Relaxed structures: Pm-3n Mo3Ga(110) on Amm2 BaTiO3(010)

2 cells of Mo3Ga(110) on 3 of BaTiO3(010), with [1-10] along [10-1]; the film is strained by −0.3% and −1.4% in the plane and +0.7% along its normal. The learned potential PET-MAD placed the film on the substrate, for up to three pairs of terminations. DFT then relaxed up to 6 Å on each side of the interface, with the rest of the substrate held and the rest of the film rigid, and the same atoms of each slab alone.

The strained slab of Pm-3n Mo3Ga(110) alone (16 Ga and 48 Mo atoms), relaxed in r2SCAN+rVV10:
64
Lattice="3.9716 5.6833 0 -7.9432 5.6833 0 0 0 25.92" pbc="T T F"
Mo -1.493 1.367 6.464
Mo -5.465 4.184 6.468
Mo -2.324 4.284 6.465
Mo -6.331 7.164 6.468
Mo 2.063 4.242 7.385
Mo 0.074 5.662 7.392
Mo -1.91 7.086 7.384
Mo -3.898 8.501 7.392
Mo -3.387 2.834 8.011
Mo -0.432 2.81 8.012
Mo -4.41 5.648 8.005
Mo -7.357 5.679 8.007
Ga -1.931 4.932 9.051
Ga 2.081 6.394 9.051
Ga -5.901 7.774 9.056
Ga -1.893 9.235 9.053
Mo 0.566 4.235 9.874
Mo -3.407 7.072 9.87
Mo -0.416 7.093 9.871
Mo -4.386 9.936 9.87
Mo 0.074 1.4 10.775
Mo -1.911 2.821 10.77
Mo -3.897 4.242 10.774
Mo -5.882 5.664 10.769
Mo -1.404 5.677 11.636
Mo 1.554 5.65 11.636
Mo -5.375 8.518 11.637
Mo -2.418 8.491 11.637
Ga 0.075 3.531 12.512
Ga -3.896 6.373 12.512
Ga 0.074 7.795 12.511
Ga -3.898 10.636 12.511
Mo -1.414 1.4 13.394
Mo -5.385 4.242 13.394
Mo -2.409 4.243 13.391
Mo -6.38 7.085 13.391
Mo 2.063 4.241 14.27
Mo 0.076 5.662 14.268
Mo -1.909 7.083 14.27
Mo -3.896 8.503 14.268
Mo -3.395 2.823 15.14
Mo -0.423 2.819 15.141
Mo -7.367 5.665 15.14
Mo -4.395 5.66 15.141
Ga -1.91 4.951 15.998
Ga 2.063 6.374 15.998
Ga -5.881 7.792 15.998
Ga -1.908 9.215 15.998
Mo 0.611 4.294 16.898
Mo -0.458 7.032 16.897
Mo -3.361 7.135 16.898
Mo -4.429 9.874 16.897
Mo 0.078 1.398 17.711
Mo -1.905 2.819 17.701
Mo -3.893 4.24 17.711
Mo -5.877 5.66 17.701
Mo -1.46 5.581 18.614
Mo 1.62 5.744 18.611
Mo -5.431 8.422 18.614
Mo -2.352 8.586 18.611
Ga 0.099 3.551 19.42
Ga -3.873 6.393 19.42
Ga 0.065 7.766 19.419
Ga -3.907 10.608 19.419

The interface (21 Ba, 16 Ga, 48 Mo, 63 O and 21 Ti atoms), relaxed in r2SCAN+rVV10:
169
Lattice="3.9716 5.6833 0 -7.9432 5.6833 0 0 0 48" pbc="T T F"
O -5.959 7.101 6.789
O -1.988 7.101 6.789
O 1.984 7.101 6.789
Ba 0.003 0.006 7.849
Ba -3.968 5.689 7.849
Ba 0.003 5.689 7.849
O -3.977 3.015 7.946
O -0.005 3.015 7.946
O -3.977 8.698 7.946
Ti -1.976 2.628 8.032
Ti -5.948 8.311 8.032
Ti -1.976 8.311 8.032
O -5.961 4.432 9.332
O -1.989 4.432 9.332
O 1.982 4.432 9.332
O -1.985 1.513 9.452
O -5.957 7.196 9.452
O -1.985 7.196 9.452
O -0.003 0.065 10.782
Ba -3.969 2.854 10.832
Ba 0.003 2.854 10.832
Ti -5.951 5.599 10.778
Ti -1.98 5.599 10.778
Ti 1.992 5.599 10.778
O -3.975 5.748 10.782
O -0.003 5.748 10.782
Ba -3.969 8.537 10.832
O -1.986 1.513 12.242
O -5.957 4.354 12.195
O -1.986 4.354 12.195
O 1.986 4.354 12.195
O -5.957 7.196 12.242
O -1.986 7.196 12.242
Ba 0 0.007 13.636
Ti -1.986 2.783 13.636
O -3.972 2.919 13.636
O 0 2.919 13.636
Ba -3.972 5.691 13.636
Ba 0 5.691 13.636
Ti -5.957 8.466 13.636
Ti -1.986 8.466 13.636
O -3.972 8.603 13.636
O -1.986 1.513 15.03
O -5.957 7.196 15.03
O -1.986 7.196 15.03
O -5.957 4.354 15.076
O -1.986 4.354 15.076
O 1.986 4.354 15.076
O 0 0.078 16.47
Ba -3.972 2.849 16.47
Ba 0 2.849 16.47
Ti -5.957 5.625 16.47
Ti -1.986 5.625 16.47
Ti 1.986 5.625 16.47
O -3.972 5.761 16.47
O 0 5.761 16.47
Ba -3.972 8.532 16.47
O -1.986 1.513 17.91
O -5.957 4.354 17.864
O -1.986 4.354 17.864
O 1.986 4.354 17.864
O -5.957 7.196 17.91
O -1.986 7.196 17.91
Ba 0 0.007 19.304
Ti -1.986 2.783 19.304
O -3.972 2.919 19.304
O 0 2.919 19.304
Ba -3.972 5.691 19.304
Ba 0 5.691 19.304
Ti -5.957 8.466 19.304
Ti -1.986 8.466 19.304
O -3.972 8.603 19.304
O -5.963 4.324 20.742
O -5.968 7.144 20.709
O -1.983 1.493 20.759
O -1.961 4.349 20.818
O 1.975 4.321 20.825
O -1.973 7.166 20.767
Ti -6.005 5.694 22.027
O -0.002 0.041 22.15
Ba -3.957 2.874 22.073
Ba -0.022 2.888 22.123
Ti -1.959 5.72 22.126
Ba -3.983 8.553 22.083
Ti 2.001 5.637 22.166
O -3.973 5.734 22.155
O 0.03 5.784 22.233
O -6.011 4.316 23.533
O -6.04 7.198 23.501
O -1.887 4.347 23.703
O 1.983 4.366 23.689
O -1.994 7.102 23.691
O -1.822 1.468 23.755
O -3.943 2.868 24.814
Ba -4.079 5.678 24.802
Ti -2.048 8.672 24.795
Ti -2.094 2.877 24.881
Ti -5.897 8.403 24.855
O -3.971 8.59 24.936
Ba -0.008 5.801 25.099
Ba -3.964 11.348 25.277
O 0.192 3.12 25.403
O -5.904 7.026 26.154
O -1.82 9.701 26.323
O -1.979 2.147 26.615
Ga 0.488 3.325 27.376
Ga -3.309 6.059 27.626
Mo -5.784 7.02 28.137
Mo -1.524 1.134 28.247
Mo -5.299 3.868 28.191
Mo -2.02 3.909 28.151
Mo 2.417 3.95 29.146
Mo 0.402 5.307 29.183
Mo -1.524 6.822 29.243
Mo -3.546 8.185 29.204
Mo -0.115 2.429 29.843
Mo -7.028 5.364 29.751
Mo -3.084 2.52 29.882
Mo -4.126 5.294 29.95
Ga -1.604 4.595 30.817
Ga -5.576 7.44 30.834
Ga 2.401 6.064 30.869
Ga -1.59 8.937 30.892
Mo 0.905 3.89 31.685
Mo -0.108 6.75 31.718
Mo -3.071 6.757 31.709
Mo -4.077 9.627 31.687
Mo 0.4 1.077 32.59
Mo -1.58 2.506 32.576
Mo -3.572 3.921 32.595
Mo -5.557 5.353 32.59
Mo -1.088 5.339 33.45
Mo -5.059 8.181 33.45
Mo 1.887 5.344 33.451
Mo -2.084 8.186 33.451
Ga 0.4 3.21 34.331
Ga -3.571 6.051 34.331
Ga 0.399 7.473 34.33
Ga -3.572 10.315 34.33
Mo -1.089 1.079 35.213
Mo -5.06 3.92 35.213
Mo -2.083 3.922 35.211
Mo -6.055 6.763 35.211
Mo 2.38 3.913 36.075
Mo 0.397 5.332 36.071
Mo -1.592 6.755 36.075
Mo -3.575 8.173 36.071
Mo -3.071 2.504 36.941
Mo -7.042 5.346 36.941
Mo -0.091 2.51 36.972
Mo -4.062 5.351 36.972
Ga -1.587 4.624 37.803
Ga 2.372 6.032 37.787
Ga -5.559 7.466 37.803
Ga -1.6 8.873 37.787
Mo -0.134 6.708 38.715
Mo -4.106 9.55 38.715
Mo 0.914 3.939 38.847
Mo -3.058 6.78 38.847
Mo 0.391 1.03 39.481
Mo -1.614 2.478 39.474
Mo -3.581 3.872 39.481
Mo -5.586 5.319 39.474
Mo -1.122 5.312 40.359
Mo 1.975 5.481 40.387
Mo -5.094 8.153 40.359
Mo -1.997 8.322 40.387
Ga 0.382 7.447 41.264
Ga -3.589 10.289 41.264

The strained slab of Pm-3n Mo3Ga(110) alone (16 Ga and 48 Mo atoms), relaxed in r2SCAN+rVV10:
64
Lattice="3.9716 5.6833 0 -7.9432 5.6833 0 0 0 26.88" pbc="T T F"
Ga 0.422 3.134 6.514
Ga -3.549 5.976 6.514
Mo -1.985 3.963 7.336
Mo -5.956 6.805 7.336
Mo -1.075 1.026 7.363
Mo -5.046 3.867 7.363
Mo 2.377 3.833 8.277
Mo 0.424 5.223 8.271
Mo -1.595 6.674 8.277
Mo -3.548 8.065 8.271
Mo -3.039 2.446 8.904
Mo -7.01 5.288 8.904
Mo -0.104 2.384 9.055
Mo -4.076 5.226 9.055
Ga 2.413 5.984 9.949
Ga -1.559 8.826 9.949
Ga -1.577 4.536 9.959
Ga -5.549 7.378 9.959
Mo 0.927 3.855 10.83
Mo -3.045 6.697 10.83
Mo -0.064 6.705 10.798
Mo -4.036 9.547 10.798
Mo 0.425 1.013 11.692
Mo -1.558 2.432 11.688
Mo -3.547 3.854 11.692
Mo -5.53 5.274 11.688
Mo -1.057 5.279 12.558
Mo 1.918 5.285 12.559
Mo -5.028 8.121 12.558
Mo -2.053 8.126 12.559
Ga 0.431 3.15 13.44
Ga -3.54 5.991 13.44
Ga 0.43 7.414 13.439
Ga -3.541 10.255 13.439
Mo -1.058 1.019 14.322
Mo -5.029 3.86 14.322
Mo -2.053 3.862 14.319
Mo -6.024 6.704 14.319
Mo 2.411 3.853 15.183
Mo 0.428 5.272 15.18
Mo -1.561 6.695 15.183
Mo -3.544 8.114 15.18
Mo -3.04 2.444 16.049
Mo -7.011 5.286 16.049
Mo -0.06 2.45 16.081
Mo -4.032 5.291 16.081
Ga -1.556 4.564 16.911
Ga 2.403 5.972 16.895
Ga -5.528 7.406 16.911
Ga -1.569 8.813 16.895
Mo -0.103 6.649 17.823
Mo -4.075 9.49 17.823
Mo 0.945 3.879 17.955
Mo -3.027 6.721 17.955
Mo 0.422 0.97 18.589
Mo -1.583 2.418 18.582
Mo -3.55 3.812 18.589
Mo -5.555 5.26 18.582
Mo -1.091 5.252 19.467
Mo 2.006 5.421 19.495
Mo -5.063 8.094 19.467
Mo -1.966 8.262 19.495
Ga 0.413 7.387 20.373
Ga -3.558 10.229 20.373

The interface (21 Ba, 16 Ga, 48 Mo, 63 O and 21 Ti atoms), relaxed in r2SCAN+rVV10:
169
Lattice="3.9716 5.6833 0 -7.9432 5.6833 0 0 0 48" pbc="T T F"
O -5.959 7.101 7.032
O -1.988 7.101 7.032
O 1.984 7.101 7.032
Ba 0.003 0.006 8.092
Ba -3.968 5.689 8.092
Ba 0.003 5.689 8.092
O -3.977 3.015 8.189
O -0.005 3.015 8.189
O -3.977 8.698 8.189
Ti -1.976 2.628 8.275
Ti -5.948 8.311 8.275
Ti -1.976 8.311 8.275
O -5.961 4.432 9.576
O -1.989 4.432 9.576
O 1.982 4.432 9.576
O -1.985 1.513 9.695
O -5.957 7.196 9.695
O -1.985 7.196 9.695
O -0.003 0.065 11.025
Ti -5.951 5.599 11.021
Ti -1.98 5.599 11.021
Ti 1.992 5.599 11.021
O -3.975 5.748 11.025
O -0.003 5.748 11.025
Ba -3.969 2.854 11.075
Ba 0.003 2.854 11.075
Ba -3.969 8.537 11.075
O -5.957 4.354 12.438
O -1.986 4.354 12.438
O 1.986 4.354 12.438
O -1.986 1.513 12.485
O -5.957 7.196 12.485
O -1.986 7.196 12.485
Ba 0 0.007 13.879
Ti -1.986 2.783 13.879
O -3.972 2.919 13.879
O 0 2.919 13.879
Ba -3.972 5.691 13.879
Ba 0 5.691 13.879
Ti -5.957 8.466 13.879
Ti -1.986 8.466 13.879
O -3.972 8.603 13.879
O -1.986 1.513 15.273
O -5.957 4.354 15.319
O -1.986 4.354 15.319
O 1.986 4.354 15.319
O -5.957 7.196 15.273
O -1.986 7.196 15.273
O 0 0.078 16.713
Ba -3.972 2.849 16.713
Ba 0 2.849 16.713
Ti -5.957 5.625 16.713
Ti -1.986 5.625 16.713
Ti 1.986 5.625 16.713
O -3.972 5.761 16.713
O 0 5.761 16.713
Ba -3.972 8.532 16.713
O -5.957 4.354 18.107
O -1.986 4.354 18.107
O 1.986 4.354 18.107
O -1.986 1.513 18.153
O -5.957 7.196 18.153
O -1.986 7.196 18.153
Ba 0 0.007 19.547
Ti -1.986 2.783 19.547
O -3.972 2.919 19.547
O 0 2.919 19.547
Ba -3.972 5.691 19.547
Ba 0 5.691 19.547
Ti -5.957 8.466 19.547
Ti -1.986 8.466 19.547
O -3.972 8.603 19.547
O -1.983 1.488 20.948
O 1.989 4.341 21.038
O -5.953 4.352 21.046
O -2.001 4.351 21.041
O -5.954 7.158 20.961
O -1.992 7.195 20.997
Ba 0.001 2.902 22.332
Ti -5.949 5.714 22.336
O 0.003 0.072 22.43
Ba -3.979 2.894 22.36
Ti -1.989 5.653 22.373
Ti 2.003 5.684 22.362
O -3.981 5.777 22.439
O -0.021 5.765 22.423
Ba -3.938 8.589 22.355
O -2.004 1.596 23.703
O -5.961 7.259 23.711
O -2.034 4.439 23.885
O 1.975 4.471 23.906
O -5.95 4.417 23.969
O -1.982 7.202 23.97
Ti -5.896 8.493 25.027
Ti -1.918 2.799 25.063
O -0.04 3.03 25.127
Ti -1.919 8.592 25.131
O -4.014 3.022 25.24
Ba 0.01 5.759 25.246
O -4.004 8.667 25.16
Ba -3.969 5.783 25.348
Ba 0.005 0.084 25.362
O -2.004 1.501 26.345
O -6.002 7.211 26.353
O -1.993 7.825 27.067
Ga -2.158 9.604 28.012
Ga -2.018 4.957 28.101
Ga 1.879 6.605 28.115
Ga -6.008 7.955 28.072
Mo -3.445 7.205 28.777
Mo -0.668 7.351 28.799
Mo 0.442 4.351 28.878
Mo -4.601 10.177 28.889
Mo -0.076 1.577 29.84
Mo -4.05 4.4 29.789
Mo -6.03 5.845 29.826
Mo -2.063 2.99 29.854
Mo 1.363 5.801 30.602
Mo -1.525 5.882 30.588
Mo -2.569 8.632 30.552
Mo -5.487 8.679 30.583
Ga -0.053 3.708 31.516
Ga -4.015 6.54 31.489
Ga -0.087 7.96 31.511
Ga -4.058 10.788 31.506
Mo -1.554 1.568 32.38
Mo -5.537 4.418 32.368
Mo -2.554 4.406 32.377
Mo -6.516 7.236 32.373
Mo 1.917 4.41 33.23
Mo -0.074 5.829 33.247
Mo -2.058 7.249 33.238
Mo -4.039 8.664 33.238
Mo -3.546 2.984 34.117
Mo -0.571 2.989 34.118
Mo -7.517 5.825 34.117
Mo -4.542 5.831 34.118
Ga -2.059 5.118 34.997
Ga 1.914 6.538 34.998
Ga -6.03 7.96 34.997
Ga -2.057 9.379 34.998
Mo 0.425 4.407 35.88
Mo -3.546 7.248 35.88
Mo -0.57 7.25 35.877
Mo -4.541 10.091 35.877
Mo -0.071 1.565 36.745
Mo -2.057 2.985 36.739
Mo -4.043 4.407 36.745
Mo -6.028 5.827 36.739
Mo -1.566 5.819 37.616
Mo 1.422 5.837 37.616
Mo -5.538 8.661 37.616
Mo -2.549 8.679 37.616
Ga -0.064 7.971 38.446
Ga -4.035 10.812 38.446
Ga -0.079 3.687 38.45
Ga -4.051 6.529 38.45
Mo -1.546 1.588 39.506
Mo -5.518 4.43 39.506
Mo -2.572 4.386 39.506
Mo -6.543 7.228 39.506
Mo 1.918 4.411 40.12
Mo -0.074 5.828 40.108
Mo -2.054 7.253 40.12
Mo -4.045 8.67 40.108
Mo -3.607 2.869 40.993
Mo -0.482 3.072 40.992
Mo -7.579 5.71 40.993
Mo -4.454 5.913 40.992

The strained slab of Pm-3n Mo3Ga(110) alone (16 Ga and 48 Mo atoms), relaxed in r2SCAN+rVV10:
64
Lattice="3.9716 5.6833 0 -7.9432 5.6833 0 0 0 25.92" pbc="T T F"
Ga -2.027 5.284 6.516
Ga 1.891 6.63 6.516
Ga -5.998 8.126 6.516
Ga -2.08 9.471 6.516
Mo 0.4 4.484 7.267
Mo -3.572 7.325 7.267
Mo -0.535 7.431 7.266
Mo -4.507 10.272 7.266
Mo -0.068 1.695 8.193
Mo -2.054 3.115 8.186
Mo -4.039 4.537 8.193
Mo -6.025 5.957 8.186
Mo 1.381 5.9 9.024
Mo -1.518 6.014 9.024
Mo -2.59 8.742 9.024
Mo -5.489 8.856 9.024
Ga -0.072 3.822 9.915
Ga -4.043 6.664 9.915
Ga -0.065 8.092 9.914
Ga -4.036 10.934 9.914
Mo -1.555 1.696 10.783
Mo -5.527 4.538 10.783
Mo -2.553 4.536 10.782
Mo -6.525 7.377 10.782
Mo -0.068 5.957 11.649
Mo -4.04 8.799 11.649
Mo 1.918 4.537 11.65
Mo -2.054 7.378 11.65
Mo -3.542 3.113 12.531
Mo -0.567 3.119 12.533
Mo -7.513 5.955 12.531
Mo -4.539 5.96 12.533
Ga -2.055 5.247 13.412
Ga 1.918 6.667 13.413
Ga -6.027 8.089 13.412
Ga -2.054 9.509 13.413
Mo 0.429 4.536 14.295
Mo -3.543 7.378 14.295
Mo -0.566 7.379 14.292
Mo -4.538 10.221 14.292
Mo -0.068 1.695 15.159
Mo -2.053 3.115 15.154
Mo -4.039 4.536 15.159
Mo -6.025 5.956 15.154
Mo -1.563 5.949 16.031
Mo 1.426 5.966 16.03
Mo -5.534 8.79 16.031
Mo -2.546 8.808 16.03
Ga -0.076 3.816 16.865
Ga -4.047 6.658 16.865
Ga -0.06 8.1 16.861
Ga -4.032 10.942 16.861
Mo -1.543 1.718 17.92
Mo -2.568 4.516 17.921
Mo -5.514 4.559 17.92
Mo -6.54 7.357 17.921
Mo 1.922 4.54 18.535
Mo -0.07 5.958 18.523
Mo -2.05 7.382 18.535
Mo -4.042 8.799 18.523
Mo -3.604 2.998 19.408
Mo -0.479 3.201 19.407
Mo -7.575 5.84 19.408
Mo -4.45 6.043 19.407
